Relaxed point defects in Ga3S3As (Cmc21)

Each is one defect in a periodic cell, named by the atoms that it adds and removes. Nearby atoms may have rearranged, and its site needn't be the most stable one. Unless it was free, the lattice is the bulk crystal's, which may come from another functional.

Ga in place of one S atom (As8Ga25S23, charge +1), relaxed in r2SCAN+rVV10:
56
Lattice="-7.5481 0 6.2273 -7.5481 0 -6.2273 0 -13.2075 0" pbc="T T T"
Ga -7.548 -12.354 -4.423
S -9.504 -8.884 -3.89
S -5.593 -8.884 -3.89
As -7.552 -5.488 -3.903
S -9.43 -2.205 -3.764
S -5.674 -2.205 -3.762
Ga -9.417 -11.162 -3.306
Ga -5.679 -11.163 -3.305
Ga -7.549 -7.849 -3.244
Ga -9.585 -4.442 -3.047
Ga -5.519 -4.442 -3.046
S -9.298 -11.034 -0.914
S -5.79 -11.03 -0.913
As -7.545 -7.736 -0.824
As -11.319 -1.105 -0.809
As -3.778 -1.105 -0.808
S -13.238 -10.97 -0.699
S -1.85 -10.972 -0.7
S -11.283 -7.682 -0.747
S -3.799 -7.68 -0.743
S -9.519 -4.394 -0.713
S -5.578 -4.393 -0.711
S -13.202 -4.235 -0.736
S -1.892 -4.235 -0.738
S -7.55 -1.048 -0.749
Ga -11.22 -11.987 -0.155
Ga -3.87 -11.986 -0.155
Ga -9.546 -8.861 -0.052
Ga -5.539 -8.856 -0.053
Ga -7.549 -5.417 -0.1
Ga -2.034 -8.751 0.018
Ga -13.047 -8.749 0.017
Ga -9.287 -2.202 -0.004
Ga -5.811 -2.201 -0.001
Ga -13.277 -2.112 0.161
Ga -1.821 -2.112 0.16
As -11.131 -12.098 2.267
As -3.964 -12.098 2.267
S -9.494 -8.856 2.326
S -5.601 -8.853 2.326
As -7.551 -5.485 2.323
S -11.31 -5.529 2.42
S -3.798 -5.524 2.418
S -9.292 -2.226 2.355
S -5.817 -2.221 2.357
S -7.544 -12.207 2.491
Ga -7.548 -7.814 2.968
Ga -11.218 -1.19 2.997
Ga -3.887 -1.192 2.997
Ga -9.562 -4.392 3.127
Ga -5.543 -4.387 3.129
Ga -9.226 -10.99 3.167
Ga -5.864 -10.986 3.169
As -7.541 -7.709 5.404
Ga -7.548 -5.381 6.13
S -7.55 -0.694 6.125

Ga in place of one S atom (As8Ga25S23, charge +3), relaxed in r2SCAN+rVV10:
56
Lattice="-7.5481 0 6.2273 -7.5481 0 -6.2273 0 -13.2075 0" pbc="T T T"
Ga -7.778 -12.13 -5.413
S -9.48 -8.889 -3.877
S -5.589 -8.66 -3.906
As -7.617 -5.441 -3.89
S -9.412 -2.218 -3.79
S -5.816 -2.176 -3.778
Ga -9.19 -11.108 -3.316
Ga -7.597 -7.744 -3.178
Ga -9.65 -4.437 -3.032
Ga -5.586 -4.414 -3.031
Ga -5.042 -10.543 -2.88
S -9.244 -11.102 -0.917
S -5.747 -10.978 -0.795
S -1.836 -11.026 -0.755
S -11.248 -7.78 -0.816
S -3.769 -7.787 -0.828
As -7.534 -7.734 -0.772
As -11.355 -1.16 -0.783
As -3.863 -1.167 -0.783
S -9.592 -4.423 -0.695
S -5.626 -4.411 -0.695
S -1.995 -4.352 -0.72
S -13.217 -4.31 -0.716
S -7.613 -1.084 -0.713
S -13.306 -11.023 -0.629
Ga -11.219 -12.046 -0.192
Ga -3.847 -12.091 -0.072
Ga -9.51 -8.912 -0.058
Ga -7.608 -5.397 -0.083
Ga -13.04 -8.742 -0.014
Ga -1.99 -8.749 0.034
Ga -9.332 -2.245 0.045
Ga -5.523 -8.765 0.094
Ga -13.325 -2.185 0.144
Ga -5.893 -2.237 0.052
Ga -1.904 -2.229 0.132
As -11.188 -12.127 2.261
As -3.755 -12.134 2.334
S -9.455 -8.955 2.317
As -7.612 -5.471 2.336
S -7.372 -12.277 2.43
S -5.561 -8.809 2.422
S -11.392 -5.507 2.403
S -3.843 -5.54 2.414
S -9.385 -2.208 2.402
S -5.833 -2.218 2.404
Ga -9.117 -11.113 3.02
Ga -7.568 -7.794 2.988
Ga -11.355 -1.253 3.034
Ga -3.861 -1.265 3.02
Ga -5.751 -10.985 3.153
Ga -9.637 -4.405 3.151
Ga -5.583 -4.407 3.15
As -7.533 -7.713 5.417
S -7.628 -0.933 5.739
Ga -7.593 -5.383 6.146

Ga in place of one S atom (As8Ga25S23, charge +5), relaxed in r2SCAN+rVV10:
56
Lattice="-7.5481 0 6.2273 -7.5481 0 -6.2273 0 -13.2075 0" pbc="T T T"
S -7.619 -11.547 -4.162
As -7.534 -5.44 -3.993
S -9.901 -8.776 -3.909
S -5.701 -2.295 -3.895
S -9.275 -2.143 -3.866
Ga -8.202 -7.536 -3.154
Ga -9.483 -10.957 -3.084
Ga -9.545 -4.301 -3.119
Ga -5.604 -4.385 -2.995
Ga -5.925 -11.562 -2.866
S -13.409 -11.125 -0.872
S -9.466 -11.001 -0.763
As -7.713 -7.735 -0.824
S -13.058 -4.469 -0.765
S -9.492 -4.373 -0.774
S -1.936 -4.402 -0.756
As -11.286 -1.202 -0.823
As -3.725 -1.227 -0.837
S -7.439 -1.117 -0.812
S -1.876 -11.065 -0.719
S -3.898 -7.72 -0.686
S -5.517 -4.496 -0.723
S -5.85 -11.194 -0.644
Ga -13.152 -8.941 -0.595
S -11.506 -7.584 -0.358
Ga -11.42 -12.106 -0.175
Ga -3.801 -12.165 -0.075
Ga -5.798 -8.988 -0.073
Ga -9.726 -8.851 -0.067
Ga -7.554 -5.366 -0.147
Ga -2.017 -8.924 0.029
Ga -13.31 -2.27 -0.029
Ga -5.74 -2.255 0.024
Ga -9.214 -2.171 -0.039
Ga -1.673 -2.171 0.027
S -7.75 -12.166 2.207
As -3.848 -12.166 2.311
As -11.433 -12.142 2.279
S -5.717 -8.929 2.257
As -7.468 -5.478 2.266
S -11.233 -5.421 2.342
S -9.281 -2.174 2.321
S -9.573 -8.879 2.386
S -3.67 -5.539 2.367
S -5.729 -2.267 2.355
Ga -5.939 -11.193 2.992
Ga -7.546 -7.761 2.969
Ga -11.291 -1.281 2.973
Ga -3.761 -1.28 2.987
Ga -5.423 -4.432 3.114
Ga -9.423 -11.203 3.222
Ga -9.323 -4.266 3.189
Ga -10.956 -7.349 3.392
As -7.648 -7.735 5.401
S -7.474 -1.105 5.453
Ga -7.498 -5.377 6.04

Ga in place of one S atom (As8Ga25S23, charge -1), loosely relaxed in r2SCAN+rVV10:
56
Lattice="-7.5481 0 6.2273 -7.5481 0 -6.2273 0 -13.2075 0" pbc="T T T"
Ga -7.548 -12.866 -4.544
S -9.502 -8.821 -3.86
S -5.612 -8.831 -3.859
As -7.548 -5.451 -3.927
S -9.391 -2.191 -3.876
S -5.71 -2.198 -3.875
Ga -7.553 -7.803 -3.259
Ga -8.952 -11.116 -3.166
Ga -6.165 -11.125 -3.133
Ga -9.571 -4.39 -3.102
Ga -5.523 -4.394 -3.101
As -7.551 -7.75 -0.816
S -13.122 -4.407 -0.772
S -9.5 -4.362 -0.757
S -5.596 -4.366 -0.756
S -1.971 -4.403 -0.772
As -11.328 -1.092 -0.812
As -3.772 -1.092 -0.813
S -7.548 -1.045 -0.775
S -13.297 -10.984 -0.706
S -9.363 -11.014 -0.703
S -5.741 -11.011 -0.685
S -1.811 -10.978 -0.705
S -11.315 -7.697 -0.707
S -3.795 -7.69 -0.707
Ga -7.549 -5.428 -0.131
Ga -11.308 -11.967 -0.031
Ga -3.796 -11.969 -0.027
Ga -9.57 -8.851 0.022
Ga -5.533 -8.846 0.03
Ga -13.289 -2.241 0.007
Ga -9.305 -2.165 -0.012
Ga -5.792 -2.169 -0.011
Ga -1.808 -2.238 0.005
Ga -13.074 -8.792 0.059
Ga -2.032 -8.783 0.059
As -7.549 -5.459 2.297
S -9.361 -2.185 2.342
S -5.745 -2.188 2.344
As -11.384 -11.962 2.391
As -3.736 -11.965 2.392
S -9.505 -8.813 2.38
S -5.607 -8.818 2.387
S -11.319 -5.507 2.379
S -3.776 -5.498 2.368
S -7.564 -12.165 2.457
Ga -7.556 -7.801 2.995
Ga -11.3 -1.084 2.973
Ga -3.806 -1.087 2.974
Ga -9.305 -11.024 3.143
Ga -5.818 -11.033 3.14
Ga -9.57 -4.371 3.099
Ga -5.527 -4.373 3.099
As -7.552 -7.736 5.421
S -7.548 -1.178 5.451
Ga -7.547 -5.417 6.098

Ga in place of one S atom (As8Ga25S23, charge -3), loosely relaxed in r2SCAN+rVV10:
56
Lattice="-7.5481 0 6.2273 -7.5481 0 -6.2273 0 -13.2075 0" pbc="T T T"
S -9.545 -8.825 -3.896
As -7.572 -5.593 -3.896
S -5.718 -2.266 -3.892
S -9.388 -2.176 -3.886
S -7.57 -12.129 -3.768
Ga -7.14 -8.201 -3.515
Ga -4.609 -8.267 -3.29
Ga -9.343 -10.993 -3.151
Ga -5.977 -10.538 -3.231
Ga -5.595 -4.45 -3.141
Ga -9.511 -4.386 -3.145
As -7.574 -7.772 -0.914
As -3.777 -1.135 -0.855
S -13.364 -11.034 -0.827
S -9.454 -10.963 -0.779
S -1.887 -11.013 -0.806
S -11.432 -7.723 -0.802
S -13.154 -4.41 -0.765
S -9.506 -4.398 -0.772
S -5.607 -4.422 -0.778
S -1.954 -4.395 -0.757
As -11.322 -1.124 -0.804
S -7.541 -1.113 -0.751
S -5.81 -11.059 -0.687
S -3.839 -7.733 -0.677
Ga -11.421 -11.957 -0.125
Ga -3.856 -12.005 -0.135
Ga -9.627 -8.721 -0.083
Ga -7.566 -5.504 -0.145
Ga -2.003 -8.82 0.022
Ga -13.338 -2.234 -0.003
Ga -9.297 -2.228 -0.005
Ga -5.779 -2.235 -0.027
Ga -1.766 -2.202 -0.003
Ga -5.65 -8.897 0.055
Ga -12.993 -8.866 0.513
S -7.647 -12.099 2.319
As -3.828 -12.08 2.285
As -11.53 -12.014 2.305
S -9.498 -8.808 2.329
As -7.528 -5.499 2.29
S -9.335 -2.227 2.338
S -5.74 -2.231 2.333
S -5.582 -8.837 2.376
S -11.289 -5.505 2.39
S -3.76 -5.491 2.37
Ga -11.311 -1.143 2.911
Ga -7.538 -7.815 3.048
Ga -3.798 -1.168 2.991
Ga -9.439 -11.038 3.064
Ga -5.861 -11.041 3.126
Ga -9.516 -4.395 3.135
Ga -5.524 -4.411 3.118
As -7.488 -7.813 5.444
S -7.544 -1.106 5.485
Ga -7.562 -5.493 6.141

Ga in place of one S atom (As8Ga25S23, charge +2, atomic moments summing to 0.6 μB), loosely relaxed in r2SCAN+rVV10:
56
Lattice="-7.5481 0 6.2273 -7.5481 0 -6.2273 0 -13.2075 0" pbc="T T T"
Ga -7.551 -12.095 -4.967
S -9.509 -8.816 -3.871
S -5.586 -8.815 -3.869
As -7.551 -5.453 -3.894
S -9.384 -2.197 -3.77
S -5.718 -2.195 -3.767
Ga -9.406 -11.037 -3.262
Ga -5.69 -11.039 -3.263
Ga -7.548 -7.778 -3.212
Ga -9.585 -4.426 -3.036
Ga -5.519 -4.423 -3.034
S -9.292 -11.045 -0.899
S -5.796 -11.041 -0.896
S -11.286 -7.721 -0.771
As -7.543 -7.733 -0.8
S -3.799 -7.716 -0.768
As -11.308 -1.135 -0.795
As -3.79 -1.134 -0.795
S -1.81 -10.993 -0.653
S -9.527 -4.406 -0.7
S -5.571 -4.405 -0.698
S -13.184 -4.276 -0.72
S -1.912 -4.276 -0.723
S -7.55 -1.061 -0.722
S -13.281 -10.992 -0.649
Ga -11.226 -12.026 -0.15
Ga -3.866 -12.025 -0.148
Ga -7.549 -5.406 -0.088
Ga -9.542 -8.858 -0.03
Ga -5.542 -8.854 -0.029
Ga -13.059 -8.727 0.033
Ga -2.026 -8.73 0.03
Ga -9.276 -2.222 0.025
Ga -5.823 -2.22 0.027
Ga -13.274 -2.149 0.154
Ga -1.824 -2.149 0.152
As -11.197 -12.122 2.28
As -3.895 -12.121 2.283
S -9.498 -8.877 2.343
S -5.595 -8.872 2.345
As -7.552 -5.486 2.333
S -11.321 -5.525 2.42
S -3.788 -5.521 2.42
S -9.309 -2.226 2.381
S -5.797 -2.22 2.383
S -7.543 -12.239 2.497
Ga -7.548 -7.817 2.973
Ga -11.257 -1.231 3.013
Ga -3.845 -1.232 3.012
Ga -9.568 -4.405 3.146
Ga -5.538 -4.399 3.149
Ga -9.234 -11.013 3.155
Ga -5.858 -11.008 3.158
As -7.543 -7.707 5.408
S -7.55 -0.787 5.935
Ga -7.549 -5.38 6.139

Ga in place of one S atom (As8Ga25S23, charge +4, atomic moments summing to 0.6 μB), loosely relaxed in r2SCAN+rVV10:
56
Lattice="-7.5481 0 6.2273 -7.5481 0 -6.2273 0 -13.2075 0" pbc="T T T"
S -7.627 -11.733 -4.111
As -7.541 -5.421 -3.981
S -9.799 -8.787 -3.905
S -5.721 -2.258 -3.88
S -9.294 -2.159 -3.868
Ga -9.451 -10.97 -3.079
Ga -8.09 -7.554 -3.14
Ga -3.988 -7.635 -3.08
Ga -9.572 -4.319 -3.119
Ga -5.581 -4.372 -3.021
Ga -5.9 -11.505 -2.873
S -13.37 -11.078 -0.85
S -9.425 -11.025 -0.76
As -7.641 -7.748 -0.807
S -13.075 -4.449 -0.763
S -9.499 -4.382 -0.774
As -11.292 -1.191 -0.818
As -3.733 -1.206 -0.831
S -7.467 -1.11 -0.787
S -1.854 -11.044 -0.738
S -3.847 -7.694 -0.699
S -5.533 -4.466 -0.729
S -1.951 -4.409 -0.742
S -5.809 -11.121 -0.649
Ga -13.081 -8.883 -0.629
S -11.39 -7.574 -0.445
Ga -11.398 -12.089 -0.163
Ga -3.782 -12.131 -0.087
Ga -7.554 -5.371 -0.144
Ga -9.646 -8.878 -0.029
Ga -5.668 -8.91 -0.021
Ga -2.011 -8.895 0.002
Ga -13.317 -2.254 -0.011
Ga -9.231 -2.187 -0.018
Ga -5.752 -2.239 0.025
Ga -1.688 -2.187 0.019
S -7.717 -12.201 2.266
As -11.404 -12.125 2.286
As -3.838 -12.146 2.308
S -5.712 -8.91 2.314
As -7.497 -5.472 2.271
S -9.309 -2.223 2.339
S -9.567 -8.873 2.363
S -3.707 -5.545 2.373
S -11.283 -5.45 2.354
S -5.734 -2.253 2.36
Ga -5.926 -11.169 3.008
Ga -7.592 -7.756 2.971
Ga -11.293 -1.27 2.978
Ga -3.764 -1.264 2.988
Ga -5.456 -4.425 3.115
Ga -9.392 -11.13 3.182
Ga -9.415 -4.349 3.187
As -7.614 -7.728 5.4
S -7.489 -1.099 5.467
Ga -7.509 -5.378 6.047

Ga in place of one S atom (As8Ga25S23, charge -2, atomic moments summing to 0.6 μB), loosely relaxed in r2SCAN+rVV10:
56
Lattice="-7.5481 0 6.2273 -7.5481 0 -6.2273 0 -13.2075 0" pbc="T T T"
S -9.514 -8.854 -3.918
As -7.553 -5.666 -3.914
S -5.747 -2.274 -3.895
S -9.39 -2.225 -3.882
S -7.542 -12.156 -3.741
Ga -7.116 -8.342 -3.608
Ga -4.463 -8.302 -3.288
Ga -9.335 -11.034 -3.152
Ga -9.515 -4.446 -3.154
Ga -5.609 -4.461 -3.148
Ga -5.977 -10.624 -3.041
As -7.547 -7.768 -0.985
S -9.446 -10.972 -0.777
S -1.884 -11.014 -0.79
S -11.401 -7.666 -0.784
S -13.16 -4.401 -0.777
S -9.518 -4.398 -0.787
S -5.606 -4.412 -0.789
S -1.979 -4.383 -0.766
As -11.34 -1.107 -0.8
As -3.793 -1.132 -0.838
S -13.347 -10.915 -0.737
S -3.849 -7.751 -0.72
S -7.555 -1.1 -0.733
S -5.826 -11.069 -0.629
Ga -7.567 -5.489 -0.183
Ga -3.845 -12.014 -0.105
Ga -11.422 -11.945 -0.109
Ga -9.599 -8.735 -0.131
Ga -2.009 -8.829 0.001
Ga -13.355 -2.224 -0.009
Ga -9.314 -2.223 -0.013
Ga -5.799 -2.232 -0.017
Ga -1.776 -2.197 0.001
Ga -5.663 -8.884 0.066
Ga -13.078 -8.678 0.414
As -3.831 -12.091 2.315
As -11.51 -11.992 2.324
S -9.453 -8.83 2.283
As -7.542 -5.475 2.255
S -9.386 -2.22 2.334
S -5.749 -2.234 2.341
S -7.587 -12.102 2.388
S -5.551 -8.804 2.381
S -11.308 -5.541 2.393
S -3.777 -5.527 2.362
Ga -11.36 -1.145 2.938
Ga -7.523 -7.783 2.995
Ga -3.795 -1.198 2.995
Ga -9.4 -11.055 3.081
Ga -9.539 -4.396 3.126
Ga -5.526 -4.413 3.105
Ga -5.834 -10.988 3.191
As -7.548 -7.751 5.381
S -7.561 -1.087 5.496
Ga -7.578 -5.445 6.127

S in place of one As atom (As15Ga48S49, charge +1), relaxed in r2SCAN+rVV10:
112
Lattice="7.5481 0 12.4545 -7.5481 0 12.4545 7.5481 -13.2075 0" pbc="T T T"
S 7.548 -12.091 2.367
S 5.573 -8.77 2.361
S 3.817 -5.547 2.377
S 1.825 -2.228 2.368
Ga 5.798 -10.986 3.129
Ga 2.045 -4.41 3.131
As 7.548 -7.725 5.411
S 5.599 -4.395 5.446
As 3.774 -1.14 5.42
S 5.735 -10.994 5.471
S 9.36 -10.993 5.47
S 3.769 -7.677 5.51
S 1.974 -4.405 5.478
S 0.002 -1.092 5.506
Ga 3.769 -12.015 6.104
Ga 0 -5.416 6.101
Ga 5.508 -8.815 6.235
Ga -1.744 -2.219 6.244
Ga 1.747 -2.22 6.244
Ga 2.026 -8.814 6.252
As 3.772 -12.072 8.531
As 11.323 -12.072 8.531
As 0 -5.466 8.538
As 7.548 -5.468 8.536
S 7.548 -12.129 8.608
S 1.962 -8.812 8.604
S 5.583 -8.815 8.578
S 9.512 -8.814 8.577
S 3.773 -5.531 8.641
S -1.81 -2.222 8.599
S 1.809 -2.223 8.6
S 5.741 -2.216 8.584
Ga -0.001 -7.789 9.221
Ga 7.547 -7.803 9.213
Ga -3.775 -1.195 9.212
Ga 3.774 -1.195 9.212
Ga 5.804 -11.001 9.346
Ga 9.292 -11.001 9.346
Ga 1.745 -11.002 9.355
Ga -2.025 -4.403 9.37
Ga 2.026 -4.404 9.37
Ga 5.52 -4.393 9.361
As 7.548 -7.74 11.64
As -3.777 -1.138 11.644
As 3.778 -1.138 11.644
S 1.813 -10.997 11.71
S 5.746 -10.998 11.696
S 9.349 -10.998 11.696
S 13.282 -10.998 11.71
As 0 -7.748 11.673
S 3.784 -7.679 11.735
S 11.313 -7.678 11.735
S 5.583 -4.394 11.707
S 9.513 -4.394 11.707
S 0.002 -1.072 11.711
S -1.968 -4.403 11.754
S 1.968 -4.403 11.754
S 7.549 -1.076 11.754
Ga 3.784 -12.014 12.327
Ga 11.311 -12.014 12.327
Ga 0 -5.422 12.297
Ga 7.548 -5.415 12.331
Ga -2.047 -8.818 12.457
Ga 2.047 -8.818 12.456
Ga 5.529 -8.819 12.467
Ga 9.568 -8.818 12.466
Ga -5.801 -2.212 12.474
Ga -1.742 -2.191 12.455
Ga 1.745 -2.192 12.456
Ga 5.803 -2.212 12.473
As 3.779 -12.067 14.758
S 7.548 -12.124 14.845
As 11.317 -12.068 14.759
S 1.973 -8.769 14.815
S 5.581 -8.814 14.816
S 9.514 -8.814 14.816
S 0 -5.467 14.753
S 3.734 -5.548 14.832
As 7.549 -5.474 14.763
S -1.772 -2.213 14.814
S 1.773 -2.215 14.815
S 5.724 -2.228 14.821
Ga -0.001 -7.825 15.461
Ga 7.548 -7.803 15.45
Ga -3.771 -1.191 15.453
Ga 3.772 -1.192 15.453
Ga 1.75 -10.986 15.583
Ga 5.805 -10.995 15.588
Ga 9.292 -10.994 15.588
Ga -2.049 -4.36 15.583
Ga 2.051 -4.362 15.582
Ga 5.505 -4.409 15.586
S 5.742 -10.996 17.935
S 9.354 -10.996 17.935
As 7.548 -7.744 17.879
S 1.95 -4.397 17.901
S 5.575 -4.404 17.932
S 0.002 -1.076 17.945
As 3.776 -1.14 17.874
S 3.781 -7.677 17.965
Ga 3.779 -12.015 18.559
Ga 0 -5.412 18.573
Ga 2.04 -8.815 18.689
Ga 5.523 -8.814 18.707
Ga -1.741 -2.195 18.695
Ga 1.745 -2.196 18.695
S 1.806 -2.217 21.039
S 7.548 -12.135 21.078
S 5.584 -8.813 21.059
S 3.777 -5.531 21.095
Ga 5.803 -11.003 21.81
Ga 2.03 -4.394 21.816
